Relaxed point defects in CdIn4Sb4Se (R3m)

Each is one defect in a periodic cell, named by the atoms that it adds and removes. Nearby atoms may have rearranged, and its site needn't be the most stable one. Unless it was free, the lattice is the bulk crystal's, which may come from another functional.

Ga in place of one Cd atom (Cd15GaIn64Sb64Se16, charge +1), relaxed in r2SCAN:
160
Lattice="-18.3798 0 0 -9.1899 -15.9173 0 -9.1899 5.3058 18.6332" pbc="T T T"
Cd -13.781 -7.964 0.004
Cd -9.191 -7.97 0.004
Cd -4.592 -7.949 0.003
Cd -11.493 -3.976 0.004
Cd -6.883 -3.98 0.003
Cd -9.201 -0.002 0.003
Se -9.19 -13.485 0.793
Se -16.267 -1.22 0.796
Se -2.108 -1.218 0.794
Se -22.961 -13.253 0.88
Se -18.385 -13.268 0.867
Se -13.808 -13.262 0.881
Se -20.677 -9.282 0.867
Se -16.081 -9.288 0.867
Se -11.484 -9.323 0.856
Se -6.892 -9.311 0.856
Se -18.372 -5.323 0.88
Se -13.804 -5.296 0.858
Se -9.189 -5.31 0.86
Se -4.563 -5.283 0.855
Se -11.521 -1.316 0.857
Se -6.877 -1.32 0.858
In -27.569 -13.319 3.479
In -22.962 -13.251 3.524
In -18.384 -13.261 3.505
In -13.805 -13.26 3.524
In -25.27 -9.285 3.494
In -20.675 -9.283 3.505
In -16.086 -9.287 3.505
In -11.489 -9.293 3.494
In -22.967 -5.3 3.492
In -18.377 -5.318 3.524
In -13.788 -5.307 3.497
In -9.19 -5.308 3.499
In -20.632 -1.295 3.48
In -16.131 -1.298 3.482
In -11.496 -1.324 3.496
In -6.896 -1.326 3.498
Sb -25.262 -14.583 4.449
Sb -11.499 -14.581 4.449
Sb -18.381 -10.611 4.446
Sb -13.786 -10.606 4.449
Sb -9.188 -10.645 4.387
Sb -20.681 -6.632 4.449
Sb -11.49 -6.637 4.433
Sb -6.885 -6.629 4.432
Sb -18.383 -2.661 4.45
Sb -9.196 -2.651 4.434
Sb -13.818 -2.638 4.392
Sb -4.567 -2.632 4.389
Sb -20.675 -14.594 4.45
Sb -16.095 -14.596 4.451
Sb -22.975 -10.599 4.451
Sb -16.076 -6.636 4.45
In -27.572 -10.626 7.251
In -22.975 -10.607 7.3
In -18.382 -10.611 7.294
In -13.789 -10.608 7.297
In -25.268 -6.632 7.282
In -20.68 -6.633 7.298
In -16.083 -6.635 7.299
In -11.492 -6.635 7.283
In -18.383 -2.651 7.301
In -22.964 -2.642 7.252
In -13.801 -2.646 7.255
In -9.195 -2.648 7.284
In -20.68 1.329 7.301
In -16.084 1.328 7.301
In -11.487 1.327 7.299
In -6.899 1.327 7.3
Sb -29.866 -11.933 8.242
Sb -25.278 -11.933 8.242
Sb -27.57 -7.97 8.218
Sb -25.264 -3.971 8.219
Sb -20.685 -3.975 8.242
Sb -16.082 -3.977 8.243
Sb -11.502 -3.974 8.223
Sb -22.978 -0.001 8.242
Sb -18.382 0.003 8.249
Sb -13.786 -0.004 8.243
Sb -20.678 -11.936 8.258
Sb -16.086 -11.936 8.255
Sb -22.975 -7.957 8.265
Sb -18.382 -7.96 8.258
Sb -13.787 -7.958 8.263
Sb -9.193 0.002 8.266
In -29.859 -11.937 11.09
In -25.274 -11.938 11.09
In -20.676 -11.941 11.105
In -16.078 -11.94 11.102
In -27.568 -7.962 11.07
In -22.968 -7.963 11.115
In -18.379 -7.96 11.105
In -13.788 -7.963 11.114
In -25.269 -3.979 11.07
In -20.681 -3.978 11.09
In -16.078 -3.978 11.091
In -11.489 -3.979 11.073
In -22.972 -0.006 11.09
In -18.377 -0.001 11.096
In -13.782 -0.007 11.091
In -9.187 0.005 11.116
Sb -29.86 -9.285 12.047
Sb -25.275 -9.285 12.047
Sb -27.568 -5.306 12.022
Sb -22.976 -5.303 12.047
Sb -18.379 -5.302 12.043
Sb -13.781 -5.303 12.049
Sb -25.268 -1.332 12.048
Sb -20.674 -1.327 12.048
Sb -16.08 -1.328 12.048
Sb -11.485 -1.331 12.049
Sb -22.967 2.65 12.043
Sb -13.786 2.648 12.043
Sb -18.377 2.652 12.048
Sb -20.665 -9.294 12.083
Sb -16.093 -9.293 12.08
Sb -9.186 2.668 12.082
In -29.854 -9.275 14.89
In -25.286 -9.277 14.889
In -20.698 -9.274 14.935
In -16.057 -9.272 14.932
In -27.571 -5.305 14.87
In -22.99 -5.3 14.89
In -18.382 -5.288 14.886
In -13.773 -5.296 14.891
In -25.27 -1.344 14.89
In -20.678 -1.328 14.891
In -16.081 -1.328 14.891
In -11.484 -1.341 14.892
In -22.954 2.642 14.885
In -13.797 2.641 14.885
In -9.183 2.625 14.933
In -18.377 2.654 14.892
Sb -32.148 -10.622 15.839
Sb -22.989 -10.623 15.837
Sb -29.863 -6.626 15.844
Sb -25.28 -6.629 15.844
Sb -20.678 -6.616 15.84
Sb -16.085 -6.614 15.838
Sb -27.567 -2.659 15.845
Sb -25.25 1.317 15.841
Sb -11.497 1.321 15.84
Sb -27.57 -10.614 15.851
Sb -18.377 -10.614 15.94
Sb -22.97 -2.653 15.852
Sb -18.379 -2.646 15.851
Sb -13.785 -2.648 15.851
Sb -20.667 1.323 15.852
Sb -16.086 1.322 15.851
Cd -32.176 -10.554 18.614
Cd -22.994 -10.563 18.61
Ga -18.378 -10.614 18.612
Cd -34.42 -6.656 18.612
Cd -20.728 -6.672 18.614
Cd -29.851 -6.618 18.63
Cd -25.295 -6.624 18.63
Cd -27.567 -2.671 18.631
Cd -29.806 1.319 18.615
Cd -25.309 1.3 18.615

Ga in place of one Cd atom (Cd6GaIn28Sb28Se7, charge +1), relaxed in HSE06:
70
Lattice="-9.1899 -7.9587 0 2.2975 -11.938 0 0 -2.6529 18.6332" pbc="T T T"
Se -6.886 -17.466 0.812
Se 0.19 -13.156 0.811
Se -7.07 -9.186 0.814
Se -4.601 -13.277 0.861
Se -2.35 -9.285 0.89
Se 0.011 -5.361 0.887
Se -4.553 -5.27 0.882
In -6.905 -17.295 3.499
In -4.609 -13.257 3.502
In 0.044 -13.221 3.498
In -2.332 -9.274 3.537
In -6.95 -9.242 3.502
In -4.589 -5.276 3.525
In -0.01 -5.317 3.532
Sb -6.887 -14.631 4.406
Sb -2.269 -14.56 4.405
Sb -4.637 -10.609 4.416
Sb -0.017 -10.602 4.465
Sb -6.877 -6.62 4.456
Sb -2.304 -6.636 4.472
Sb 0.001 -2.668 4.456
In -4.598 -18.561 7.312
In -6.9 -14.608 7.269
In -2.286 -14.569 7.268
In -4.619 -10.605 7.28
In -0.008 -10.601 7.322
In -2.311 -6.629 7.321
In -0.004 -2.648 7.309
Sb -4.578 -15.91 8.224
Sb -6.892 -11.963 8.229
Sb -2.302 -11.937 8.242
Sb -2.296 -3.979 8.248
Sb -6.888 -19.9 8.252
Sb -4.601 -7.975 8.259
Sb 0.002 -7.955 8.259
In -6.899 -19.89 11.098
In -4.597 -15.907 11.073
In -6.893 -11.94 11.08
In -2.292 -11.935 11.095
In -4.614 -7.97 11.109
In -0.006 -7.937 11.108
In -2.309 -3.975 11.095
Sb -2.301 -17.256 12.03
Sb -6.885 -17.241 12.029
Sb -4.586 -13.269 12.03
Sb -2.291 -9.29 12.037
Sb 0.015 -13.277 12.063
Sb -6.907 -9.308 12.062
Sb 0.005 -5.289 12.061
In -6.892 -17.232 14.866
In -2.302 -17.249 14.865
In -4.589 -13.262 14.866
In -0.023 -13.25 14.914
In -6.872 -9.277 14.912
In -2.295 -9.282 14.874
In 0.003 -5.324 14.91
Sb -4.594 -18.572 15.825
Sb -6.871 -14.595 15.828
Sb -2.296 -14.613 15.827
Sb -4.574 -10.628 15.831
Sb 0.014 -10.607 15.83
Sb -2.296 -6.641 15.827
Sb 0.008 -2.661 15.928
Cd -4.547 -18.595 18.601
Cd -6.935 -14.629 18.604
Cd -2.331 -14.546 18.6
Cd -0.063 -10.673 18.604
Ga -9.186 -10.617 18.606
Cd -4.616 -10.539 18.604
Cd -2.215 -6.637 18.603

Ga in place of one Cd atom (Cd6GaIn28Sb28Se7, atomic moments summing to 0.6 μB), relaxed in HSE06:
70
Lattice="-9.1899 -7.9587 0 2.2975 -11.938 0 0 -2.6529 18.6332" pbc="T T T"
Ga 2.29 -11.933 0.074
Se -6.883 -17.251 0.836
Se 0.005 -13.259 0.838
Se -6.902 -9.275 0.839
Se -4.608 -13.268 0.878
Se -2.279 -9.289 0.872
Se -4.597 -5.319 0.87
Se -0.003 -5.296 0.874
In -6.906 -17.238 3.486
In -4.616 -13.25 3.512
In -0.01 -13.248 3.486
In -6.91 -9.268 3.486
In -2.31 -9.271 3.508
In -4.608 -5.29 3.507
In -0.017 -5.291 3.511
Sb -6.902 -14.597 4.436
Sb -2.299 -14.582 4.432
Sb -4.606 -10.605 4.436
Sb -0.003 -10.609 4.44
Sb -6.898 -6.629 4.435
Sb -2.305 -6.63 4.448
Sb -0.004 -2.646 4.436
In -4.605 -18.562 7.284
In -6.902 -14.588 7.284
In -2.302 -14.579 7.28
In -4.608 -10.6 7.287
In -0.009 -10.601 7.29
In -2.308 -6.624 7.297
In -0.008 -2.64 7.285
Sb -6.892 -19.896 8.245
Sb -4.59 -15.918 8.234
Sb -6.895 -11.943 8.238
Sb -2.298 -11.938 8.239
Sb -4.599 -7.96 8.248
Sb 0 -7.958 8.248
Sb -2.294 -3.978 8.242
In -6.898 -19.889 11.094
In -4.597 -15.908 11.081
In -6.898 -11.93 11.087
In -2.292 -11.932 11.09
In -4.61 -7.958 11.098
In -0.005 -7.937 11.099
In -2.301 -3.97 11.09
Sb -6.887 -17.242 12.03
Sb -2.293 -17.248 12.033
Sb -4.587 -13.265 12.028
Sb -2.292 -9.286 12.029
Sb 0.01 -13.27 12.055
Sb -6.897 -9.294 12.057
Sb 0.005 -5.296 12.058
In -6.893 -17.234 14.873
In -2.296 -17.239 14.878
In -4.594 -13.257 14.873
In -0.006 -13.258 14.913
In -6.891 -9.28 14.915
In -2.296 -9.278 14.871
In -0.001 -5.293 14.916
Sb -4.587 -18.568 15.829
Sb -6.878 -14.595 15.829
Sb -2.297 -14.599 15.835
Sb -4.576 -10.619 15.832
Sb 0.009 -10.607 15.829
Sb -2.292 -6.641 15.832
Sb 0.006 -2.651 15.931
Cd -4.584 -18.559 18.618
Cd -6.894 -14.599 18.619
Cd -2.322 -14.59 18.626
Cd -4.578 -10.617 18.622
Cd 0.002 -10.597 18.618
Cd -2.307 -6.645 18.622

Ga in place of one Cd atom (Cd6GaIn28Sb28Se7, charge -1), relaxed in HSE06:
70
Lattice="-9.1899 -7.9587 0 2.2975 -11.938 0 0 -2.6529 18.6332" pbc="T T T"
Ga -6.893 -19.912 0.472
Se -0.244 -13.424 0.845
Se -6.644 -9.438 0.849
Se -6.872 -16.984 0.852
Se -4.612 -13.294 0.89
Se -2.188 -9.313 0.854
Se -4.635 -5.413 0.853
Se -0.036 -5.247 0.853
In -0.059 -13.295 3.441
In -6.85 -9.324 3.445
In -6.897 -17.205 3.452
In -4.608 -13.271 3.52
In -2.278 -9.293 3.484
In -4.621 -5.333 3.485
In -0.018 -5.289 3.485
Sb -2.314 -14.634 4.446
Sb 0.025 -10.643 4.397
Sb -6.913 -6.67 4.395
Sb -2.298 -6.648 4.425
Sb -0.002 -2.639 4.386
Sb -6.91 -14.586 4.453
Sb -4.561 -10.628 4.457
In -4.611 -18.58 7.242
In 0.002 -10.613 7.247
In -0.009 -2.64 7.232
In -6.908 -14.576 7.286
In -2.312 -14.604 7.282
In -4.586 -10.615 7.297
In -2.307 -6.634 7.274
Sb -6.891 -19.908 8.231
Sb -4.605 -15.94 8.225
Sb -2.277 -11.958 8.236
Sb -6.898 -11.931 8.233
Sb -4.602 -7.965 8.234
Sb -0.001 -7.971 8.233
Sb -2.284 -3.987 8.224
In -6.902 -19.907 11.084
In -4.607 -15.922 11.073
In -2.282 -11.953 11.089
In -6.913 -11.922 11.081
In -4.622 -7.961 11.088
In -0.005 -7.939 11.088
In -2.289 -3.974 11.075
Sb -6.894 -17.258 12.019
Sb -2.289 -17.248 12.014
Sb -4.598 -13.272 12.005
Sb -2.296 -9.296 11.999
Sb 0.017 -13.285 12.072
Sb -6.902 -9.296 12.07
Sb 0.004 -5.302 12.068
In -2.293 -9.285 14.839
In -6.896 -17.242 14.871
In -2.294 -17.244 14.866
In -4.592 -13.261 14.858
In -6.956 -9.323 14.946
In -0.004 -5.228 14.947
In 0.065 -13.303 14.95
Sb -4.581 -18.581 15.804
Sb -6.885 -14.601 15.804
Sb -2.293 -14.599 15.813
Sb -4.574 -10.618 15.801
Sb 0.004 -10.619 15.806
Sb -2.286 -6.653 15.806
Sb 0.01 -2.662 16.099
Cd -4.559 -18.546 18.596
Cd -6.855 -14.648 18.596
Cd -2.374 -14.635 18.606
Cd -4.473 -10.726 18.593
Cd 0.035 -10.506 18.597
Cd -2.415 -6.706 18.599

One Se vacancy (Cd7In28Sb28Se6), relaxed in HSE06+D3(BJ):
69
Lattice="9.0355 7.825 0 -20.3299 -3.9125 0 0 -2.6083 18.3158" pbc="T T T"
Cd -8.963 -0.069 0.033
Cd -4.594 -0.01 0.038
Cd -6.858 3.941 0.032
Cd -13.675 -0.042 0.058
Cd 1.866 3.685 0.328
Se -6.784 -1.375 0.893
Se -15.9 -1.322 0.886
Se -11.329 -1.223 0.907
Se -9.017 2.527 0.926
Se -4.623 2.608 0.895
Se 6.695 6.463 0.89
In 0.276 2.769 2.622
In -15.788 -1.321 3.502
In -11.204 -1.303 3.536
In -6.8 -1.277 3.51
In -4.394 2.604 3.517
In 6.822 6.602 3.518
In -8.977 2.692 3.56
Sb -1.923 1.479 4.109
Sb 2.167 1.433 4.325
Sb 0.049 5.071 4.331
Sb -13.501 -2.59 4.403
Sb -11.247 1.327 4.406
Sb -6.701 1.341 4.402
Sb 4.554 5.249 4.365
In -2.132 1.379 6.956
In -8.999 -2.616 7.137
In 2.261 1.348 7.126
In -13.521 -2.585 7.197
In -11.272 1.317 7.204
In -6.729 1.324 7.196
In 4.554 5.248 7.157
Sb -4.392 0.066 8.015
Sb -15.81 -3.873 8.096
Sb -8.996 -0.001 8.101
Sb 0.021 0.033 8.102
Sb -2.217 3.914 8.104
Sb 2.302 3.938 8.125
Sb -13.54 0.019 8.162
In -4.469 0.02 10.827
In -15.827 -3.886 10.894
In -9.027 0.003 10.901
In -0.003 0.01 10.904
In -2.239 3.891 10.908
In 2.275 3.915 10.919
In -13.588 -0.016 10.965
Sb -11.289 -1.314 11.837
Sb -6.738 -1.28 11.808
Sb -4.525 2.614 11.82
Sb -2.255 -1.3 11.869
Sb -9.038 2.619 11.857
Sb 0.022 2.606 11.884
Sb 4.486 2.591 11.958
In -11.326 -1.319 14.627
In -6.798 -1.297 14.607
In -4.532 2.596 14.614
In -18.053 -5.175 14.661
In -2.323 -1.341 14.669
In 0.042 2.613 14.684
In 4.437 2.537 14.783
Sb -13.563 -2.637 15.62
Sb -9.053 -2.593 15.596
Sb -4.576 -2.633 15.612
Sb -11.298 1.316 15.552
Sb -6.782 1.296 15.596
Sb -2.249 1.292 15.559
Sb 2.176 1.256 15.84
Cd -11.314 0.728 18.204
Cd -2.75 1.59 18.215

One interstitial H atom (Cd7HIn28Sb28Se7, charge +1), loosely relaxed in r2SCAN:
71
Lattice="-9.1899 -7.9587 0 2.2975 -11.938 0 0 -2.6529 18.6332" pbc="T T T"
Cd -4.618 -15.925 0.038
Cd -2.284 -11.921 0.013
Cd 0.013 -7.97 0.037
Cd -4.594 -7.944 0.006
Cd -2.307 -3.956 0.002
Cd -0.001 -0.007 0.004
Cd -6.889 -11.964 0.104
Se -4.594 -5.293 0.845
Se -0.002 -5.308 0.844
Se -6.893 -17.25 0.857
Se -4.592 -13.27 0.852
Se 0.002 -13.255 0.855
Se -6.883 -9.271 0.857
Se -2.293 -9.279 0.851
In -6.903 -17.225 3.503
In -4.603 -13.246 3.5
In -0.003 -13.239 3.502
In -2.306 -9.266 3.496
In -6.894 -9.248 3.499
In -4.598 -5.275 3.488
In -0.006 -5.286 3.491
Sb -6.892 -14.58 4.424
Sb -2.293 -14.576 4.423
Sb -4.595 -10.602 4.421
Sb -0.001 -10.598 4.428
Sb -6.885 -6.609 4.425
Sb -2.296 -6.62 4.417
Sb 0.008 -2.643 4.408
In -0.003 -2.652 7.25
In -4.597 -18.549 7.271
In -6.894 -14.573 7.27
In -2.305 -14.575 7.268
In -4.599 -10.591 7.265
In -0.006 -10.594 7.273
In -2.3 -6.61 7.264
Sb -6.886 -19.905 8.192
Sb -4.592 -15.909 8.226
Sb -6.885 -11.929 8.214
Sb -2.295 -11.932 8.214
Sb -4.588 -7.95 8.21
Sb 0.006 -7.948 8.218
Sb -2.293 -3.969 8.215
In -6.901 -19.922 11.022
In -4.605 -7.952 11.046
In -4.573 -15.904 11.067
In -6.891 -11.907 11.054
In -2.288 -11.937 11.051
In -0.039 -7.934 11.058
In -2.298 -3.961 11.053
Sb -6.896 -17.255 11.938
Sb -2.279 -17.25 12.007
Sb -4.59 -13.257 12.003
Sb 0.006 -13.265 12.033
Sb -6.887 -9.273 12.025
Sb -2.305 -9.291 12.004
Sb 0.014 -5.292 12.006
In -6.9 -17.741 14.699
In -2.29 -17.2 14.834
In -4.489 -13.158 14.824
In -2.313 -9.185 14.829
In -0.093 -5.169 14.829
In -0.042 -13.235 14.879
In -6.867 -9.278 14.867
H -6.923 -15.799 15.27
Sb -4.549 -10.554 15.846
Sb -2.296 -6.577 15.843
Sb -0.003 -2.567 15.846
Sb -4.522 -18.58 15.873
Sb -2.299 -14.592 15.854
Sb -0.087 -10.599 15.873
Sb -6.883 -14.178 15.955

One interstitial H atom (Cd7HIn28Sb28Se7, charge -1), relaxed in r2SCAN:
71
Lattice="-9.1899 -7.9587 0 2.2975 -11.938 0 0 -2.6529 18.6332" pbc="T T T"
Cd -2.341 -11.995 0.004
Cd -6.83 -11.929 0.009
Cd -4.614 -7.988 0.008
Cd -2.239 -3.917 0.006
Cd 0.031 -7.983 0.377
Se -6.605 -17.408 0.698
Se -4.578 -13.344 0.873
Se 0.018 -13.238 0.868
Se -2.427 -9.398 0.857
Se -6.845 -9.334 0.914
Se -4.463 -5.341 0.892
Se 0.046 -5.149 0.856
H 0.289 -8.136 2.258
In -7.321 -16.998 3.188
In -0.01 -13.287 3.51
In -4.585 -13.233 3.514
In -2.325 -9.292 3.486
In -4.671 -5.364 3.543
In 0.01 -5.267 3.483
In -6.922 -9.167 3.566
Sb -4.825 -18.422 4.341
Sb -2.303 -14.622 4.44
Sb -4.634 -10.583 4.449
Sb -2.289 -6.635 4.41
Sb -6.88 -14.542 4.462
Sb -0.049 -10.655 4.453
Sb 0.008 -2.638 4.456
In -4.594 -18.565 7.172
In -6.875 -14.601 7.305
In -2.31 -14.595 7.293
In -4.596 -10.61 7.287
In 0.016 -10.622 7.294
In -2.29 -6.63 7.259
In -0.008 -2.641 7.293
Sb -4.592 -7.957 8.22
Sb 0.009 -7.974 8.247
Sb -6.854 -19.895 8.256
Sb -4.585 -15.958 8.266
Sb -6.887 -11.948 8.25
Sb -2.286 -11.949 8.255
Sb -2.288 -3.987 8.256
In -6.889 -19.891 11.104
In -4.614 -15.94 11.121
In -6.886 -11.942 11.096
In -2.283 -11.945 11.103
In -4.575 -7.974 11.08
In 0.003 -7.981 11.094
In -2.285 -3.954 11.109
Sb -2.274 -17.261 12.023
Sb -4.577 -13.283 12.049
Sb -6.872 -9.295 12.045
Sb 0.014 -5.33 12.036
Sb -6.898 -17.268 12.122
Sb 0.021 -13.256 12.111
Sb -2.273 -9.31 12.094
In -2.269 -17.248 14.858
In -4.567 -13.269 14.898
In -6.873 -9.281 14.896
In 0.018 -5.325 14.881
In -6.926 -17.277 14.996
In 0.024 -13.212 14.988
In -2.237 -9.318 14.967
Sb -4.545 -18.571 15.837
Sb -2.265 -14.619 15.847
Sb -2.274 -6.645 15.846
Sb 0.036 -2.689 15.831
Sb -6.857 -14.601 15.853
Sb -4.574 -10.625 15.852
Sb 0.019 -10.626 16.121
Cd -4.406 -18.651 18.621
Cd -9.087 -10.726 18.616

Zn in place of one In atom (Cd7In27Sb28Se7Zn, charge +1), relaxed in r2SCAN:
70
Lattice="-9.1899 -7.9587 0 2.2975 -11.938 0 0 -2.6529 18.6332" pbc="T T T"
Cd -4.532 -15.685 0.091
Cd -0.047 -7.683 0.112
Se -4.475 -13.056 0.816
Se -0.078 -5.064 0.824
Se -0.065 -13.281 0.887
Se -6.834 -9.327 0.908
Se -2.264 -9.167 0.879
Se -4.657 -5.289 0.87
Se -6.885 -16.135 1.668
In -4.557 -13.191 3.438
In -0.06 -5.252 3.447
In 0.007 -13.253 3.545
In -2.268 -9.285 3.518
In -4.63 -5.31 3.514
Zn -6.883 -17.575 3.637
In -6.902 -9.272 3.563
Sb -6.887 -14.684 4.018
Sb -4.639 -18.555 4.439
Sb -2.304 -14.594 4.413
Sb 0.062 -10.594 4.417
Sb -2.31 -6.635 4.427
Sb -4.579 -10.595 4.457
Sb 0.005 -2.659 4.482
In -0.013 -10.704 7.247
In -4.582 -18.66 7.272
In -6.899 -14.772 7.273
In -2.302 -14.618 7.255
In -4.578 -10.658 7.294
In -2.318 -6.656 7.274
In -0.026 -2.696 7.322
Sb -6.887 -12.054 8.121
Sb -4.552 -16.013 8.212
Sb -0.039 -8.06 8.204
Sb -6.885 -19.947 8.254
Sb -2.29 -12.004 8.251
Sb -4.577 -8.027 8.26
Sb -2.321 -4.026 8.258
In -6.894 -12 11.023
In -6.888 -19.926 11.094
In -4.619 -15.951 11.077
In -2.289 -11.971 11.096
In -4.595 -7.995 11.112
In -0.001 -8.014 11.068
In -2.333 -3.991 11.108
Sb -4.59 -13.307 12.013
Sb -6.888 -9.348 12.033
Sb -0.008 -5.358 11.969
Sb -6.888 -17.29 12.059
Sb -2.316 -17.288 12.056
Sb 0.017 -13.288 12.07
Sb -2.284 -9.336 12.066
In -0.014 -5.339 14.807
In -6.896 -17.258 14.909
In -2.339 -17.282 14.905
In -4.61 -13.288 14.861
In -0.026 -13.26 14.92
In -6.86 -9.303 14.901
In -2.259 -9.318 14.922
Sb -6.901 -14.605 15.821
Sb -2.3 -14.622 15.816
Sb -4.566 -10.653 15.833
Sb -2.301 -6.656 15.811
Sb 0.007 -2.694 15.781
Sb -4.623 -18.61 15.933
Sb 0.047 -10.643 15.957
Cd 0.002 -3.381 18.439
Cd -6.837 -14.572 18.604
Cd -2.217 -14.398 18.577
Cd -4.587 -10.569 18.611
Cd -2.446 -6.596 18.591

Zn in place of one In atom (Cd16In63Sb64Se16Zn, charge -1), relaxed in r2SCAN:
160
Lattice="-18.3798 0 0 -9.1899 -15.9173 0 -9.1899 5.3058 18.6332" pbc="T T T"
Cd -20.677 -11.937 0.005
Cd -16.082 -11.938 0.005
Cd -11.486 -11.926 0.014
Cd -6.893 -11.924 0.016
Cd -18.379 -7.959 0.005
Cd -13.773 -7.953 0.016
Cd -4.606 -7.952 0.016
Cd -16.07 -3.986 0.016
Cd -2.309 -3.985 0.015
Cd -18.379 -0.001 0.012
Cd -13.775 -0.006 0.016
Cd -9.193 -0.011 0.015
Cd -4.607 -0.007 0.015
Cd -9.188 -7.898 0.053
Cd -11.444 -4.005 0.051
Cd -6.946 -4.008 0.05
Se -22.974 -13.265 0.87
Se -18.379 -13.268 0.87
Se -13.784 -13.266 0.869
Se -9.188 -13.265 0.87
Se -20.679 -9.285 0.869
Se -16.078 -9.285 0.869
Se -11.48 -9.282 0.877
Se -6.896 -9.279 0.881
Se -18.379 -5.308 0.869
Se -13.777 -5.308 0.88
Se -4.604 -5.305 0.878
Se -16.079 -1.33 0.871
Se -11.486 -1.335 0.88
Se -6.897 -1.334 0.878
Se -2.299 -1.329 0.869
Se -9.19 -5.306 0.973
Zn -9.199 -5.303 3.433
In -27.569 -13.251 3.513
In -22.972 -13.263 3.512
In -18.385 -13.27 3.513
In -13.79 -13.262 3.511
In -20.686 -9.279 3.512
In -16.078 -9.28 3.512
In -25.279 -9.208 3.532
In -11.481 -9.214 3.528
In -23.043 -5.331 3.528
In -18.38 -5.308 3.512
In -13.716 -5.338 3.532
In -11.428 -1.375 3.531
In -6.956 -1.368 3.528
In -20.693 -1.333 3.512
In -16.071 -1.335 3.513
Sb -25.276 -14.592 4.442
Sb -20.681 -14.614 4.436
Sb -16.087 -14.609 4.437
Sb -11.488 -14.59 4.441
Sb -22.993 -10.601 4.438
Sb -18.384 -10.608 4.44
Sb -13.772 -10.599 4.437
Sb -9.19 -10.599 4.436
Sb -20.697 -6.619 4.438
Sb -16.066 -6.62 4.44
Sb -11.341 -6.547 4.378
Sb -7.044 -6.537 4.379
Sb -9.19 -2.832 4.377
Sb -13.78 -2.658 4.436
Sb -4.607 -2.653 4.436
Sb -18.384 -2.648 4.441
In -25.283 -6.623 7.205
In -11.474 -6.626 7.203
In -9.191 -2.667 7.203
In -27.57 -10.598 7.281
In -22.974 -10.605 7.286
In -18.382 -10.61 7.291
In -13.787 -10.604 7.286
In -20.683 -6.634 7.286
In -16.077 -6.636 7.288
In -22.989 -2.659 7.279
In -18.381 -2.656 7.288
In -13.774 -2.661 7.281
In -20.682 1.328 7.289
In -16.08 1.327 7.289
In -11.482 1.323 7.285
In -6.9 1.326 7.286
Sb -29.868 -11.933 8.247
Sb -25.275 -11.933 8.246
Sb -27.569 -7.942 8.234
Sb -22.997 -7.943 8.23
Sb -13.763 -7.944 8.228
Sb -25.287 -3.984 8.236
Sb -20.684 -3.976 8.245
Sb -16.081 -3.977 8.247
Sb -11.475 -3.988 8.233
Sb -22.979 -0.002 8.246
Sb -18.382 0.001 8.248
Sb -13.785 -0.004 8.247
Sb -9.191 -0.025 8.227
Sb -20.681 -11.939 8.251
Sb -16.083 -11.936 8.251
Sb -18.382 -7.954 8.251
In -29.867 -11.938 11.094
In -25.271 -11.939 11.094
In -20.676 -11.94 11.099
In -16.081 -11.938 11.099
In -27.569 -7.957 11.071
In -22.978 -7.956 11.078
In -18.379 -7.959 11.099
In -13.778 -7.956 11.075
In -25.274 -3.98 11.071
In -20.677 -3.981 11.093
In -16.081 -3.981 11.094
In -11.483 -3.983 11.069
In -22.975 -0.001 11.094
In -18.379 -0.002 11.098
In -13.782 -0.001 11.094
In -9.189 -0.007 11.076
Sb -29.865 -9.281 12.049
Sb -25.275 -9.282 12.049
Sb -27.568 -5.306 12.044
Sb -22.979 -5.303 12.049
Sb -13.78 -5.304 12.048
Sb -25.273 -1.329 12.049
Sb -11.484 -1.332 12.048
Sb -20.682 -9.282 12.055
Sb -16.075 -9.28 12.053
Sb -18.38 -5.303 12.062
Sb -20.678 -1.327 12.06
Sb -16.081 -1.327 12.059
Sb -9.189 2.646 12.054
Sb -22.973 2.652 12.061
Sb -18.38 2.654 12.059
Sb -13.785 2.652 12.061
In -29.867 -9.286 14.895
In -25.275 -9.286 14.896
In -20.681 -9.284 14.905
In -16.08 -9.282 14.904
In -27.57 -5.305 14.886
In -22.975 -5.302 14.895
In -18.38 -5.295 14.912
In -13.785 -5.302 14.895
In -25.27 -1.326 14.896
In -20.67 -1.322 14.912
In -16.091 -1.322 14.91
In -11.49 -1.328 14.895
In -22.968 2.649 14.911
In -18.381 2.645 14.911
In -13.793 2.648 14.911
In -9.19 2.65 14.904
Sb -32.164 -10.609 15.859
Sb -27.572 -10.611 15.857
Sb -22.979 -10.611 15.859
Sb -18.38 -10.61 15.855
Sb -29.867 -6.63 15.85
Sb -25.274 -6.629 15.85
Sb -20.68 -6.628 15.857
Sb -16.081 -6.627 15.858
Sb -27.57 -2.652 15.851
Sb -22.974 -2.65 15.859
Sb -18.381 -2.649 15.888
Sb -13.787 -2.65 15.858
Sb -25.272 1.326 15.86
Sb -20.678 1.328 15.886
Sb -16.085 1.327 15.884
Sb -11.49 1.325 15.858
